Relaxed structures from a DFT study of Ti(C6H6) adsorbed on Si-terminated C49-TiSi2(021) (axes a < c < b)

They can include metastable forms and reference structures, such as a clean host or a free molecule. Learned potentials proposed many of the starting structures, and made any amorphous part.

A slab (C6H6Si60Ti31), relaxed in rev-vdW-DF2 with the first 50 atoms held:
103
Lattice="11.7086 0 0 -1.6479 11.592 0 0 0 25" pbc="T T F"
Si 1.822 2.099 6
Si 10.859 4.418 6
Si 8.188 6.736 6
Si 5.517 9.055 6
Si 2.845 11.373 6
Si 8.806 2.053 6.371
Si 6.135 4.371 6.371
Si 3.464 6.689 6.371
Si 0.793 9.008 6.371
Si 9.83 11.326 6.371
Ti 7.108 0.096 7.026
Ti 4.437 2.414 7.026
Ti 1.766 4.732 7.026
Ti -0.906 7.051 7.026
Ti 8.132 9.369 7.026
Ti 11.299 2.226 7.299
Ti 8.627 4.544 7.299
Ti 5.956 6.863 7.299
Ti 3.285 9.181 7.299
Ti 0.614 11.499 7.299
Si 9.6 0.269 7.954
Si 6.929 2.587 7.954
Si 4.258 4.906 7.954
Si 1.586 7.224 7.954
Si -1.085 9.543 7.954
Si 4.876 0.222 8.325
Si 2.205 2.541 8.325
Si -0.466 4.859 8.325
Si 8.571 7.177 8.325
Si 5.9 9.496 8.325
Si 0.732 0.844 9.162
Si 9.77 3.162 9.162
Si 7.098 5.481 9.162
Si 4.427 7.799 9.162
Si 1.756 10.117 9.162
Si 7.717 0.797 9.533
Si 5.045 3.115 9.533
Si 2.374 5.434 9.533
Si -0.297 7.752 9.533
Si 8.74 10.07 9.533
Ti 3.347 1.158 10.188
Ti 0.676 3.477 10.188
Ti 9.713 5.795 10.188
Ti 7.042 8.114 10.188
Ti 4.371 10.432 10.188
Ti 10.209 0.97 10.46
Ti 7.538 3.289 10.46
Ti 4.866 5.607 10.46
Ti 2.195 7.926 10.46
Ti -0.476 10.244 10.46
Si 5.844 1.329 11.121
Si 3.164 3.653 11.121
Si 0.491 5.984 11.127
Si 9.537 8.291 11.137
Si 6.879 10.603 11.127
Si 1.137 1.312 11.507
Si 10.174 3.647 11.515
Si 7.513 5.958 11.532
Si 4.85 8.269 11.515
Si 2.163 10.583 11.507
Si 8.725 1.945 12.323
Si 6.037 4.258 12.321
Si 3.369 6.594 12.323
Si 0.7 8.907 12.336
Si 9.744 11.221 12.337
Si 3.948 1.85 12.742
Si 1.241 4.186 12.764
Si 10.282 6.46 12.815
Si 7.62 8.771 12.814
Si 4.992 11.092 12.767
Ti 11.255 2.19 13.339
Ti 3.255 9.131 13.339
Ti 8.559 4.477 13.377
Ti 5.9 6.787 13.375
Ti 0.586 11.465 13.354
Ti 6.503 2.015 13.549
Ti 3.749 4.405 13.548
Ti 1.115 6.693 13.6
Ti 10.16 9.008 13.61
Ti 7.494 11.319 13.601
Si 1.977 2.432 14.316
Si 3.154 11.573 14.319
Si -0.541 4.758 14.364
Si 8.496 7.092 14.381
Si 5.812 9.406 14.364
Si 8.893 2.139 14.646
Si 3.538 6.786 14.646
Si 6.129 4.366 14.661
Si 0.896 9.114 14.656
Si 9.924 11.444 14.658
Ti 4.22 2.171 15.398
H 1.669 2.092 17.209
C 2.758 2.109 17.234
H 1.31 11.537 17.249
C 3.486 0.898 17.299
C 4.891 0.919 17.321
C 5.587 2.155 17.341
H 3.801 11.575 17.32
H 6.675 2.173 17.35
C 3.45 3.353 17.352
C 4.845 3.364 17.422
H 2.891 4.288 17.352
H 5.373 4.316 17.491
